Relaxed structures from a DFT study of Rh on Al's site in Al2O3 (R-3c)

They can include metastable forms and reference structures, such as a clean host or a free molecule. Learned potentials proposed many of the starting structures, and made any amorphous part.

A periodic cell (Al75O114Rh, charge -4), relaxed in HSE06:
190
Lattice="4.7596 10.9917 -4.3321 7.1393 -9.6178 -4.3321 -11.8989 -1.374 -4.3321" pbc="T T T"
Al -0.026 -0.014 -11.094
Al -0.026 -2.741 -10.587
Al -2.38 1.352 -10.595
Al 2.38 1.36 -10.602
O -0.913 -4.166 -9.798
O -3.101 -2.88 -9.775
O -0.718 -1.252 -9.777
O -3.32 0.007 -9.779
O 1.472 -0.001 -9.754
O -0.695 1.299 -9.815
O 1.661 2.833 -9.752
O -3.1 2.862 -9.751
O -0.923 4.122 -9.75
O -3.11 -5.404 -9.747
O 1.631 -2.862 -9.737
O 4.008 -1.253 -9.744
O 6.161 0.01 -9.692
O 4.016 1.271 -9.75
O -3.136 5.361 -9.737
Al -4.76 -5.492 -8.898
Al -0.002 -5.494 -8.911
Al 2.373 -1.379 -8.897
Al 7.137 -1.365 -8.889
Al 0.002 2.746 -8.923
Al 4.766 2.744 -8.916
Al -4.76 2.751 -8.899
Al -2.435 6.853 -8.893
Al -2.38 -1.378 -8.757
Al 9.516 0 -8.601
Al -4.769 0.013 -8.469
Al 0.021 -0.001 -8.471
Al -4.765 -8.247 -8.425
Al -2.389 -4.128 -8.449
Al 2.352 -4.111 -8.397
Al 4.756 0 -8.42
Al -2.386 4.123 -8.418
Al 2.38 4.096 -8.43
Al -4.775 8.247 -8.42
O -3.961 -1.41 -7.781
O -1.595 -0.02 -7.761
O -1.614 -2.711 -7.719
O -3.829 -9.624 -7.595
O -1.648 -8.36 -7.59
O -6.414 -8.345 -7.591
O -4.034 -6.777 -7.58
O 0.739 -6.759 -7.588
O -6.23 -5.515 -7.587
O -1.463 -5.518 -7.593
O -4.062 -4.264 -7.611
O 0.711 -4.228 -7.575
O 5.498 -4.203 -7.57
O -6.429 -2.64 -7.592
O 3.113 -2.631 -7.574
O 0.94 -1.373 -7.596
O 5.666 -1.379 -7.575
O 10.458 -1.375 -7.583
O -6.425 -0.106 -7.597
O 3.114 -0.109 -7.579
O 7.857 -0.119 -7.585
O -4.028 1.53 -7.641
O 0.752 1.495 -7.605
O 5.481 1.503 -7.589
O 10.242 1.499 -7.593
O 3.304 2.741 -7.584
O -6.222 2.759 -7.584
O -1.44 2.766 -7.601
O 8.046 2.781 -7.556
O -4.041 4.033 -7.592
O 0.731 4.008 -7.578
O 5.48 4.017 -7.582
O -6.405 5.602 -7.584
O 3.112 5.571 -7.59
O -3.863 6.863 -7.579
O -6.383 8.128 -7.555
O -1.699 8.097 -7.559
O -4.024 9.729 -7.583
O 3.295 -5.454 -7.528
O 7.844 -2.662 -7.537
O -1.673 5.587 -7.545
O 0.917 6.829 -7.526
Al -2.3 1.312 -6.859
Al -4.711 -2.686 -6.751
Al 9.52 -2.721 -6.75
Al 7.156 1.363 -6.76
Al -7.137 -6.879 -6.73
Al -2.381 -6.881 -6.743
Al 2.389 -6.889 -6.733
Al -0.136 -2.68 -6.748
Al 4.759 -2.728 -6.719
Al -7.125 1.379 -6.741
Al 2.383 1.366 -6.739
Al -4.774 5.496 -6.72
Al -0.002 5.499 -6.714
Al 4.743 5.501 -6.737
Al -2.361 9.628 -6.738
Al 0.011 -5.481 -6.275
Al -7.192 -1.399 -6.274
Al 7.157 -1.359 -6.251
Al 4.765 2.748 -6.267
Al -9.514 2.754 -6.26
Al 0.016 2.773 -6.268
Al -2.388 6.892 -6.252
Al 7.128 6.865 -6.255
Al 2.429 -9.652 -6.234
Al -4.766 -5.469 -6.246
Al 4.766 -5.492 -6.245
Al 2.349 -1.4 -6.246
Al -4.69 2.739 -6.231
Al 2.355 6.943 -6.223
Rh -2.9 -1.236 -5.57
O 6.357 0.128 -5.482
O -3.191 0.697 -5.484
O 1.648 -8.133 -5.41
O 6.419 -8.116 -5.412
O -0.909 -6.88 -5.428
O 3.842 -6.854 -5.402
O -3.106 -5.691 -5.41
O 1.652 -5.624 -5.406
O 6.42 -5.598 -5.412
O -5.615 -4.098 -5.399
O -0.719 -4.029 -5.425
O 4.058 -4.013 -5.397
O -3.472 -3.162 -5.425
O -8.118 -2.766 -5.413
O 1.556 -2.811 -5.398
O 6.21 -2.738 -5.407
O -5.671 -1.582 -5.374
O -10.255 -1.479 -5.405
O -0.448 -1.507 -5.383
O 4.019 -1.486 -5.412
O -7.89 0.113 -5.431
O 1.686 0.134 -5.417
O -10.435 1.379 -5.417
O -5.705 1.373 -5.43
O -0.866 1.433 -5.44
O 3.843 1.382 -5.415
O -7.87 2.634 -5.418
O 1.669 2.653 -5.426
O 6.395 2.651 -5.424
O -3.099 2.91 -5.383
O -5.488 4.238 -5.41
O 4.032 4.228 -5.419
O -0.702 4.264 -5.4
O 1.469 5.492 -5.397
O 6.214 5.488 -5.42
O -3.322 5.572 -5.388
O 4.035 6.744 -5.415
O -0.745 6.761 -5.393
O 6.403 8.336 -5.403
O 3.989 -9.666 -5.333
O 1.629 8.263 -5.285
O 3.906 9.623 -5.339
Al -4.728 -0.072 -4.686
Al 4.754 -8.249 -4.565
Al -2.35 -4.2 -4.566
Al 2.411 -4.151 -4.566
Al -9.523 -0.001 -4.58
Al 0.003 0.028 -4.608
Al 4.765 -0.005 -4.58
Al 2.388 4.129 -4.573
Al -2.363 4.25 -4.552
Al 4.748 8.25 -4.561
Al 2.373 -6.878 -4.093
Al -4.803 -2.817 -4.113
Al 0.076 -2.74 -4.131
Al 4.765 -2.747 -4.075
Al -7.119 1.359 -4.097
Al 2.387 1.379 -4.094
Al -2.395 1.536 -4.145
Al 0.026 5.509 -4.081
Al 4.762 5.501 -4.09
Al -2.465 -1.336 -3.383
O -1.603 -2.924 -3.254
O -1.406 0.117 -3.255
O 0.76 1.281 -3.254
O 3.117 2.865 -3.254
O 3.105 5.382 -3.257
O 3.11 -5.392 -3.247
O 0.934 -4.136 -3.244
O 3.119 -2.87 -3.223
O 0.745 -1.262 -3.203
O -6.225 0.004 -3.25
O 3.292 -0.006 -3.249
O -4.015 1.254 -3.215
O -1.631 2.919 -3.228
O 0.93 4.118 -3.243
O -4.206 -1.432 -2.996
Al 2.36 -1.382 -2.387
Al 0.014 2.735 -2.402
Al -0.052 -0.046 -1.908

A periodic cell (Al75O114Rh, charge -1, net moment 1 μB), relaxed in HSE06:
190
Lattice="4.7596 10.9917 -4.3321 7.1393 -9.6178 -4.3321 -11.8989 -1.374 -4.3321" pbc="T T T"
Al -0.001 0.003 -11.094
Al -0.001 -2.746 -10.595
Al -2.372 1.373 -10.595
Al 2.386 1.374 -10.596
O -0.917 -4.136 -9.771
O -3.099 -2.855 -9.761
O -0.715 -1.253 -9.787
O -3.318 0.002 -9.786
O 1.474 -0.002 -9.758
O -0.687 1.298 -9.822
O 1.659 2.851 -9.75
O -0.928 4.122 -9.75
O -3.112 -5.385 -9.75
O 1.65 -2.859 -9.749
O 4.032 -1.261 -9.745
O 6.217 0.001 -9.748
O 4.033 1.263 -9.748
O -3.107 2.854 -9.749
O -3.127 5.368 -9.742
Al -4.762 -5.496 -8.899
Al 0 -5.493 -8.905
Al 2.385 -1.377 -8.901
Al 7.138 -1.375 -8.903
Al -2.362 -1.343 -8.897
Al 4.76 2.749 -8.905
Al -4.759 2.75 -8.901
Al 0 2.752 -8.915
Al -2.409 6.855 -8.902
Al 0.035 0.022 -8.467
Al -4.76 -8.244 -8.426
Al -2.384 -4.129 -8.438
Al 2.378 -4.12 -8.419
Al -4.774 0.013 -8.442
Al 4.763 0.001 -8.423
Al 9.517 -0.001 -8.439
Al -2.381 4.117 -8.419
Al 2.377 4.112 -8.425
Al -4.762 8.248 -8.425
O -1.619 0.059 -7.798
O -1.578 -2.683 -7.668
O -3.914 -1.389 -7.659
O -3.825 -9.62 -7.6
O -6.416 -8.351 -7.595
O -1.649 -8.355 -7.582
O -4.033 -6.764 -7.582
O 0.726 -6.754 -7.579
O -6.221 -5.506 -7.59
O -1.46 -5.502 -7.586
O 3.302 -5.487 -7.573
O -4.036 -4.244 -7.586
O 0.735 -4.236 -7.578
O 5.491 -4.233 -7.578
O -6.414 -2.637 -7.578
O 3.116 -2.634 -7.584
O 7.869 -2.636 -7.58
O 0.933 -1.364 -7.588
O 5.683 -1.373 -7.582
O 10.443 -1.375 -7.594
O -6.42 -0.104 -7.587
O 3.117 -0.11 -7.58
O 7.866 -0.113 -7.593
O -4.04 1.492 -7.585
O 0.75 1.496 -7.596
O 5.49 1.49 -7.586
O 10.247 1.488 -7.602
O 3.307 2.747 -7.581
O -6.221 2.751 -7.58
O -1.45 2.764 -7.582
O 8.06 2.751 -7.592
O -4.037 4.013 -7.585
O 0.73 4.006 -7.578
O 5.487 4.013 -7.579
O -6.411 5.608 -7.585
O -1.666 5.599 -7.564
O 3.106 5.597 -7.579
O -3.845 6.87 -7.58
O -6.408 8.133 -7.594
O -1.661 8.124 -7.57
O -4.025 9.73 -7.581
O 0.905 6.836 -7.519
Al -2.371 1.352 -6.753
Al -7.141 -6.872 -6.738
Al -2.384 -6.871 -6.736
Al 2.375 -6.861 -6.732
Al -4.746 -2.752 -6.71
Al 0.003 -2.735 -6.726
Al 4.763 -2.745 -6.734
Al 9.522 -2.742 -6.743
Al -7.139 1.377 -6.736
Al 2.386 1.374 -6.737
Al 7.144 1.375 -6.749
Al -4.763 5.493 -6.736
Al -0.011 5.477 -6.721
Al 4.755 5.496 -6.738
Al -2.377 9.617 -6.737
Al 2.382 -9.612 -6.26
Al -0.004 -5.489 -6.259
Al 4.762 -5.496 -6.257
Al -7.134 -1.378 -6.259
Rh -2.369 -1.369 -6.285
Al 2.381 -1.376 -6.253
Al 7.146 -1.368 -6.253
Al -4.749 2.744 -6.251
Al -0.001 2.742 -6.267
Al -9.52 2.75 -6.257
Al 4.761 2.75 -6.259
Al -2.38 6.87 -6.254
Al 2.364 6.864 -6.254
Al 7.133 6.866 -6.258
Al -4.768 -5.488 -6.248
O 4.031 -9.73 -5.422
O 1.647 -8.131 -5.408
O 6.413 -8.132 -5.421
O -0.918 -6.871 -5.416
O 3.837 -6.864 -5.413
O -3.112 -5.645 -5.408
O 1.65 -5.611 -5.412
O 6.414 -5.608 -5.418
O -5.575 -4.055 -5.42
O -0.731 -4.013 -5.414
O 4.042 -4.012 -5.412
O 1.5 -2.771 -5.418
O -8.072 -2.745 -5.41
O 6.22 -2.745 -5.415
O -10.246 -1.482 -5.41
O -5.499 -1.489 -5.412
O -0.568 -1.497 -5.356
O 4.034 -1.487 -5.414
O -7.87 0.112 -5.417
O 1.673 0.122 -5.411
O 6.394 0.119 -5.437
O -3.168 0.258 -5.359
O -10.439 1.375 -5.418
O -5.697 1.382 -5.409
O -0.915 1.373 -5.427
O 3.844 1.379 -5.415
O -7.874 2.638 -5.414
O 1.653 2.637 -5.416
O 6.407 2.645 -5.419
O -3.104 2.686 -5.418
O -5.488 4.235 -5.415
O -0.723 4.232 -5.408
O 4.029 4.232 -5.414
O -3.307 5.506 -5.41
O 1.459 5.488 -5.395
O 6.212 5.493 -5.415
O -0.738 6.753 -5.398
O 4.026 6.755 -5.417
O 1.648 8.356 -5.414
O 6.412 8.35 -5.411
O 3.835 9.614 -5.422
O -3.461 -2.967 -5.339
Al 4.758 -8.243 -4.579
Al -2.386 -4.148 -4.565
Al 2.392 -4.127 -4.572
Al -9.517 0.002 -4.576
Al -4.772 -0.007 -4.568
Al 0.014 0.015 -4.567
Al 4.763 -0.002 -4.571
Al -2.379 4.134 -4.572
Al 2.38 4.118 -4.569
Al 4.758 8.242 -4.578
Al 2.377 -6.871 -4.092
Al -4.771 -2.794 -4.074
Al 0.012 -2.741 -4.082
Al 4.765 -2.746 -4.084
Al -7.139 1.379 -4.092
Al -2.397 1.389 -4.092
Al 2.389 1.374 -4.093
Al 0.005 5.496 -4.084
Al 4.758 5.495 -4.091
O -1.657 -2.87 -3.251
O -4.04 -1.267 -3.252
O -1.452 0.005 -3.252
O 0.736 1.266 -3.25
O 3.106 -5.387 -3.249
O 0.924 -4.124 -3.245
O 3.115 -2.864 -3.241
O 0.75 -1.261 -3.215
O -6.223 0.002 -3.247
O 3.305 0.001 -3.247
O -4.044 1.278 -3.217
O -1.65 2.864 -3.247
O 3.109 2.861 -3.249
O 0.922 4.119 -3.243
O 3.107 5.382 -3.25
Al -2.383 -1.375 -2.431
Al 2.389 -1.375 -2.399
Al 0 2.746 -2.406
Al 0.003 -0.007 -1.928

A periodic cell (Al75O114Rh), relaxed in HSE06:
190
Lattice="4.7596 10.9917 -4.3321 7.1393 -9.6178 -4.3321 -11.8989 -1.374 -4.3321" pbc="T T T"
Al 0 0 -11.084
Al 0.003 -2.753 -10.596
Al -2.377 1.379 -10.596
Al 2.382 1.373 -10.591
O -3.114 -5.387 -9.751
O -0.924 -4.129 -9.758
O -3.109 -2.865 -9.765
O -0.724 -1.26 -9.765
O -3.306 0.003 -9.765
O 1.463 -0.004 -9.751
O -0.722 1.265 -9.758
O 1.65 -2.86 -9.749
O 4.033 -1.261 -9.748
O 6.217 0.001 -9.749
O 4.031 1.262 -9.747
O -3.108 2.859 -9.749
O 1.652 2.854 -9.747
O -0.924 4.119 -9.748
O -3.112 5.38 -9.746
Al -2.38 -1.374 -8.96
Al -4.767 -5.499 -8.905
Al 0.001 -5.496 -8.905
Al 2.386 -1.379 -8.905
Al 7.139 -1.375 -8.909
Al 0 2.749 -8.905
Al 4.759 2.748 -8.905
Al -4.758 2.756 -8.905
Al -2.388 6.866 -8.904
Al -4.759 -8.245 -8.424
Al -2.389 -4.149 -8.442
Al 2.382 -4.123 -8.424
Al -4.779 0.022 -8.442
Al 0.029 0.006 -8.442
Al 4.76 0.001 -8.424
Al 9.519 0 -8.434
Al -2.38 4.124 -8.424
Al 2.379 4.115 -8.423
Al -4.759 8.245 -8.423
O -3.836 -9.619 -7.584
O -6.411 -8.356 -7.583
O -1.653 -8.357 -7.581
O -4.032 -6.761 -7.581
O 0.726 -6.757 -7.58
O -6.217 -5.499 -7.584
O -1.459 -5.503 -7.584
O 3.303 -5.492 -7.577
O -4.032 -4.238 -7.584
O 0.735 -4.239 -7.581
O 5.49 -4.233 -7.581
O -1.599 -2.676 -7.645
O -6.418 -2.639 -7.581
O 3.112 -2.635 -7.584
O 7.867 -2.637 -7.586
O -3.898 -1.399 -7.646
O 0.927 -1.373 -7.584
O 5.682 -1.374 -7.583
O 10.442 -1.374 -7.588
O -6.416 -0.107 -7.584
O 3.112 -0.112 -7.581
O 7.868 -0.112 -7.588
O -1.642 -0.047 -7.646
O -4.034 1.489 -7.584
O 0.736 1.488 -7.584
O 5.488 1.487 -7.584
O 10.248 1.486 -7.588
O 3.304 2.747 -7.581
O 8.062 2.749 -7.586
O -6.218 2.75 -7.581
O -1.456 2.756 -7.581
O -4.033 4.012 -7.584
O 0.729 4.007 -7.58
O 5.488 4.011 -7.58
O -6.41 5.608 -7.583
O -1.655 5.606 -7.577
O 3.109 5.603 -7.581
O -3.838 6.871 -7.581
O 0.918 6.858 -7.564
O -6.409 8.131 -7.586
O -1.653 8.131 -7.579
O -4.03 9.73 -7.58
Al 9.519 -2.748 -6.751
Al 7.14 1.374 -6.751
Al -7.14 -6.87 -6.739
Al -2.381 -6.873 -6.737
Al 2.377 -6.864 -6.734
Al -4.777 -2.767 -6.725
Al 0.026 -2.754 -6.725
Al 4.76 -2.749 -6.739
Al -7.141 1.377 -6.737
Al -2.387 1.399 -6.725
Al 2.384 1.374 -6.737
Al -4.759 5.497 -6.739
Al -0.003 5.49 -6.734
Al 4.76 5.496 -6.738
Al -2.38 9.618 -6.738
Al 2.381 -9.613 -6.255
Al -4.76 -5.501 -6.255
Al -0.002 -5.498 -6.258
Al 4.76 -5.497 -6.257
Al -7.14 -1.372 -6.258
Rh -2.38 -1.374 -6.339
Al 2.385 -1.372 -6.255
Al 7.134 -1.374 -6.264
Al -9.521 2.747 -6.259
Al 0.003 2.747 -6.258
Al -4.764 2.751 -6.255
Al 4.76 2.75 -6.259
Al -2.379 6.87 -6.257
Al 2.375 6.868 -6.255
Al 7.139 6.87 -6.257
O 4.033 -9.729 -5.419
O 1.649 -8.131 -5.411
O 6.412 -8.133 -5.417
O -0.922 -6.872 -5.415
O 3.837 -6.867 -5.413
O -3.109 -5.622 -5.412
O 1.65 -5.61 -5.413
O 6.41 -5.61 -5.416
O -5.511 -4.027 -5.416
O -0.727 -4.01 -5.419
O 4.036 -4.011 -5.414
O -3.36 -2.837 -5.382
O 1.483 -2.76 -5.416
O -8.063 -2.746 -5.413
O 6.217 -2.747 -5.417
O -10.246 -1.484 -5.411
O -5.489 -1.487 -5.419
O -0.623 -1.492 -5.382
O 4.034 -1.486 -5.416
O -7.87 0.113 -5.415
O 1.664 0.118 -5.412
O 6.405 0.117 -5.425
O -3.156 0.206 -5.382
O -10.442 1.374 -5.415
O -5.694 1.382 -5.412
O -0.923 1.375 -5.419
O 3.842 1.377 -5.415
O -7.873 2.638 -5.415
O 1.653 2.637 -5.415
O 6.411 2.643 -5.419
O -3.111 2.664 -5.416
O -5.489 4.236 -5.416
O -0.726 4.234 -5.413
O 4.031 4.234 -5.415
O -3.304 5.501 -5.414
O 1.458 5.493 -5.41
O 6.216 5.497 -5.416
O -0.731 6.757 -5.413
O 4.03 6.757 -5.417
O 1.65 8.357 -5.419
O 6.413 8.354 -5.413
O 3.837 9.616 -5.419
Al 4.759 -8.243 -4.577
Al -2.372 -4.141 -4.563
Al 2.387 -4.127 -4.572
Al -9.519 0 -4.573
Al -4.78 0.003 -4.563
Al 0.013 0.016 -4.563
Al 4.759 -0.001 -4.573
Al -2.379 4.131 -4.572
Al 2.38 4.121 -4.573
Al 4.761 8.244 -4.577
Al 2.378 -6.87 -4.091
Al -4.762 -2.758 -4.079
Al 0.01 -2.745 -4.079
Al 4.758 -2.749 -4.092
Al -7.144 1.379 -4.091
Al -2.388 1.381 -4.079
Al 2.387 1.376 -4.091
Al 0.001 5.495 -4.091
Al 4.759 5.496 -4.092
O -1.651 -2.863 -3.252
O -4.034 -1.26 -3.252
O -1.454 0.001 -3.252
O 3.107 5.383 -3.252
O 3.108 -5.385 -3.249
O 0.924 -4.123 -3.247
O 3.112 -2.862 -3.245
O 0.742 -1.26 -3.232
O -6.222 0.002 -3.249
O 3.305 0.002 -3.248
O -4.039 1.272 -3.231
O 0.733 1.265 -3.249
O -1.651 2.862 -3.247
O 3.109 2.862 -3.249
O 0.922 4.121 -3.248
Al -2.38 -1.374 -2.419
Al 2.386 -1.374 -2.402
Al 0 2.748 -2.406
Al 0.004 -0.004 -1.923

A periodic cell (Al75O114Rh, charge +2, net moment 2 μB), relaxed in HSE06:
190
Lattice="4.7596 10.9917 -4.3321 7.1393 -9.6178 -4.3321 -11.8989 -1.374 -4.3321" pbc="T T T"
Al 0.06 -0.007 -11.03
Al 0.02 -2.752 -10.553
Al 2.395 1.385 -10.584
Al -2.385 1.428 -10.541
O -3.12 -2.847 -9.773
O -0.726 -1.261 -9.756
O -3.288 0.013 -9.77
O -0.727 1.257 -9.754
O -3.109 5.386 -9.751
O -3.117 -5.386 -9.748
O -0.933 -4.119 -9.749
O 1.659 -2.856 -9.744
O 4.048 -1.26 -9.742
O 1.47 0 -9.742
O 6.249 0.001 -9.727
O 4.047 1.26 -9.744
O -3.12 2.878 -9.738
O 1.655 2.859 -9.744
O -0.924 4.119 -9.749
Al -4.763 -5.511 -8.891
Al 0 -5.5 -8.903
Al -2.377 -1.37 -8.904
Al 2.393 -1.373 -8.897
Al 7.062 -1.441 -8.93
Al -4.768 2.764 -8.888
Al 0.005 2.752 -8.903
Al 4.762 2.756 -8.903
Al -2.383 6.867 -8.913
Rh 9.51 0.013 -8.503
Al -4.738 -8.244 -8.415
Al -2.377 -4.128 -8.408
Al 2.379 -4.123 -8.422
Al -4.763 0.004 -8.394
Al 0.003 0.001 -8.403
Al 4.756 0.018 -8.416
Al -2.38 4.125 -8.418
Al 2.382 4.117 -8.424
Al -4.749 8.247 -8.427
O -3.834 -9.624 -7.575
O -6.404 -8.359 -7.57
O -1.651 -8.359 -7.578
O -4.028 -6.758 -7.578
O 0.729 -6.76 -7.581
O -6.214 -5.495 -7.58
O -1.456 -5.498 -7.581
O 3.304 -5.493 -7.585
O -4.03 -4.232 -7.586
O 0.727 -4.233 -7.585
O 5.49 -4.228 -7.582
O -6.409 -2.634 -7.591
O -1.653 -2.633 -7.591
O 3.111 -2.633 -7.584
O 7.859 -2.608 -7.594
O -3.835 -1.373 -7.591
O 0.925 -1.374 -7.581
O 5.708 -1.358 -7.574
O 10.441 -1.405 -7.564
O -6.413 -0.113 -7.583
O -1.654 -0.111 -7.587
O 3.113 -0.11 -7.579
O 7.915 -0.057 -7.583
O -4.03 1.487 -7.581
O 0.729 1.486 -7.581
O 5.504 1.49 -7.574
O 10.297 1.49 -7.599
O -6.22 2.746 -7.577
O -1.457 2.747 -7.585
O 3.309 2.746 -7.58
O 8.083 2.751 -7.583
O -4.034 4.01 -7.578
O 0.732 4.009 -7.582
O 5.493 4.008 -7.576
O -6.421 5.603 -7.574
O -1.654 5.608 -7.587
O 3.116 5.605 -7.582
O -3.843 6.869 -7.582
O 0.927 6.873 -7.575
O -6.42 8.119 -7.591
O -1.652 8.131 -7.58
O -4.035 9.727 -7.578
Al -2.376 -6.87 -6.737
Al 2.377 -6.859 -6.746
Al -7.138 -6.85 -6.734
Al 4.746 -2.753 -6.737
Al 9.492 -2.79 -6.713
Al -4.762 -2.749 -6.746
Al 0.002 -2.75 -6.746
Al -7.143 1.372 -6.736
Al -2.379 1.377 -6.742
Al 2.38 1.375 -6.738
Al 7.114 1.454 -6.681
Al -4.756 5.489 -6.734
Al -0.007 5.485 -6.75
Al 4.773 5.494 -6.741
Al -2.392 9.606 -6.743
Al 2.332 -9.606 -6.293
Al -4.758 -5.498 -6.252
Al 0 -5.496 -6.259
Al 4.76 -5.483 -6.267
Al -7.143 -1.375 -6.259
Al -2.38 -1.374 -6.264
Al 2.382 -1.372 -6.255
Al -9.517 2.734 -6.252
Al -4.763 2.75 -6.25
Al 0.001 2.746 -6.258
Al 4.74 2.757 -6.252
Al 2.396 6.82 -6.285
Al -2.397 6.861 -6.273
Al 7.146 6.865 -6.267
Al 7.103 -1.418 -6.2
O 1.607 8.34 -5.456
O 4.055 -9.675 -5.442
O 1.658 -8.132 -5.412
O 6.406 -8.147 -5.403
O -0.92 -6.869 -5.413
O 3.831 -6.848 -5.419
O -3.108 -5.61 -5.415
O 1.649 -5.607 -5.415
O 6.407 -5.619 -5.41
O -5.488 -4.011 -5.417
O -0.727 -4.008 -5.421
O 4.028 -4.007 -5.419
O 6.207 -2.769 -5.407
O -8.063 -2.747 -5.417
O -3.302 -2.746 -5.417
O 1.458 -2.745 -5.415
O -10.253 -1.489 -5.414
O -5.49 -1.489 -5.423
O -0.731 -1.486 -5.416
O 4.04 -1.484 -5.423
O -7.868 0.11 -5.414
O -3.108 0.11 -5.415
O 1.654 0.112 -5.414
O 6.428 0.118 -5.429
O -10.447 1.367 -5.411
O -5.684 1.374 -5.415
O -0.926 1.373 -5.418
O 3.839 1.375 -5.414
O -7.871 2.634 -5.413
O -3.111 2.634 -5.413
O 1.651 2.634 -5.414
O 6.405 2.648 -5.404
O -5.493 4.237 -5.416
O -0.73 4.228 -5.416
O 4.025 4.242 -5.412
O -3.306 5.494 -5.418
O 1.452 5.496 -5.411
O 6.21 5.503 -5.411
O -0.748 6.732 -5.427
O 4.024 6.768 -5.408
O 6.423 8.352 -5.42
O 3.845 9.582 -5.434
Al 4.763 -8.147 -4.569
Al -2.379 -4.128 -4.595
Al 2.382 -4.12 -4.579
Al -9.514 -0.003 -4.57
Al -4.766 0 -4.598
Al 0.004 0.002 -4.597
Al 4.756 0.002 -4.573
Al -2.384 4.124 -4.579
Al 2.374 4.116 -4.57
Al 4.831 8.192 -4.563
Al 2.37 -6.855 -4.095
Al -4.773 -2.761 -4.108
Al 0.015 -2.753 -4.106
Al 4.755 -2.75 -4.087
Al -7.143 1.375 -4.092
Al -2.385 1.389 -4.102
Al 2.382 1.375 -4.092
Al -0.004 5.475 -4.096
Al 4.749 5.478 -4.085
O -1.645 -2.869 -3.259
O 3.107 -2.86 -3.253
O -4.045 -1.262 -3.263
O -1.458 0.005 -3.253
O 3.3 0 -3.251
O 0.723 1.269 -3.251
O 3.112 -5.384 -3.249
O 0.924 -4.122 -3.25
O 0.717 -1.259 -3.238
O -6.223 -0.008 -3.248
O -4.03 1.255 -3.24
O -1.653 2.861 -3.246
O 3.105 2.859 -3.247
O 0.921 4.126 -3.245
O 3.1 5.381 -3.246
Al -2.39 -1.383 -2.559
Al 2.385 -1.375 -2.413
Al -0.004 2.763 -2.408
Al 0.03 0.039 -1.96
